Relaxed surfaces of TiSnS2 (R-3m)

Miller indices refer to the conventional cell with roughly a = 3.4 Å, c = 25.7 Å. A slab's termination, or an adsorbate's site, needn't be the most stable one. Unless it was free, the lattice is the bulk crystal's, which may come from another functional.

A (0001) slab (4 S, 2 Sn and 2 Ti atoms), relaxed in r2SCAN with the first 3 atoms held:
8
Lattice="3.3967 0 0 -1.6984 2.9417 0 0 0 28.8734" pbc="T T F"
Ti 1.698 0.981 11.596
S 0 1.961 13.032
Sn 0 1.961 15.842
Sn 0 0 7.529
S 0 0 10.146
S 0 1.961 18.675
Ti 0 0 20.134
S 1.698 0.981 21.524

A (0 1 -1 11) slab (28 S, 14 Sn and 14 Ti atoms), relaxed in r2SCAN:
56
Lattice="3.3967 0 0 0 27.4552 0 0 0 27.4375" pbc="T T F"
Sn 0 7.758 7.639
S 0 25.967 7.689
S 1.698 12.314 7.856
S 0 1.667 8.588
Ti 1.698 27.406 8.563
Ti 0 13.752 8.738
S 1.698 15.46 8.817
Sn 1.698 5.677 9.289
S 1.698 23.302 9.339
S 0 9.625 9.496
Sn 0 18.911 9.521
Ti 0 24.875 9.939
Ti 1.698 11.261 10.099
S 1.698 26.576 10.669
Sn 0 3.151 10.81
S 0 12.921 10.85
Sn 1.698 16.826 11.166
S 0 20.854 11.285
S 1.698 7.29 11.356
Ti 1.698 22.594 11.668
Ti 0 8.962 11.883
S 0 24.233 12.242
S 1.698 10.611 12.426
Sn 1.698 1.063 12.81
Sn 0 14.646 13.098
S 0 4.992 13.222
S 1.698 18.7 13.367
Ti 1.698 6.653 13.719
Ti 0 20.381 13.719
S 1.698 22.061 14.07
S 0 8.314 14.216
Sn 0 26.115 14.339
Sn 1.698 12.243 14.628
S 1.698 2.696 15.011
S 0 16.529 15.195
Ti 0 4.344 15.555
Ti 1.698 18.167 15.769
S 1.698 6.016 16.082
S 0 19.907 16.153
Sn 1.698 23.935 16.272
S 0 0.385 16.587
Sn 0 10.155 16.628
S 1.698 14.186 16.769
Ti 1.698 2.045 17.339
Ti 0 15.886 17.498
S 0 3.681 17.941
Sn 0 21.85 17.916
Sn 1.698 7.63 18.149
S 1.698 17.46 18.099
S 1.698 25.301 18.62
Ti 0 27.009 18.699
S 0 11.639 18.85
Ti 1.698 13.355 18.875
S 1.698 0.992 19.582
S 0 14.795 19.748
Sn 0 5.548 19.799

A (01-12) slab (10 S, 5 Sn and 5 Ti atoms), relaxed in r2SCAN:
20
Lattice="3.3967 0 0 0 8.7151 0 0 0 27.4294" pbc="T T F"
S 0 1.017 7.26
Sn 0 3.487 8.229
Ti 1.698 8.369 8.266
S 0 6.681 8.513
S 1.698 0.386 10.407
Sn 1.698 3.099 10.946
Ti 0 7.393 10.957
S 1.698 5.782 11.444
S 0 8.364 13.134
Sn 0 2.372 13.715
Ti 1.698 6.729 13.715
S 0 5.095 14.296
S 1.698 7.676 15.986
Sn 1.698 1.644 16.484
Ti 0 6.066 16.472
S 1.698 4.357 17.022
S 0 6.777 18.916
Sn 0 1.256 19.201
Ti 1.698 5.089 19.163
S 0 3.727 20.169

A (01-18) slab (14 S, 7 Sn and 7 Ti atoms), relaxed in r2SCAN:
28
Lattice="3.3967 0 0 0 11.5604 0 0 0 28.1731" pbc="T T F"
S 0 0.15 7.32
S 0 3.418 7.745
Ti 1.698 1.721 7.944
Sn 1.698 7.122 7.936
S 1.698 9.325 9.395
Ti 0 11.051 9.716
Sn 0 5.209 9.81
S 1.698 1.246 10.16
S 0 7.39 11.669
Ti 1.698 9.119 11.867
Sn 1.698 3.371 12.056
S 0 10.835 12.121
S 1.698 5.43 13.88
Sn 0 1.372 14.087
Ti 0 7.152 14.087
S 1.698 8.874 14.293
S 0 3.469 16.052
Sn 1.698 10.932 16.117
Ti 1.698 5.184 16.306
S 0 6.913 16.504
S 1.698 1.497 18.013
Sn 0 9.095 18.363
Ti 0 3.252 18.457
S 1.698 4.979 18.778
Ti 1.698 1.022 20.229
Sn 1.698 7.182 20.237
S 0 10.886 20.429
S 0 2.593 20.853
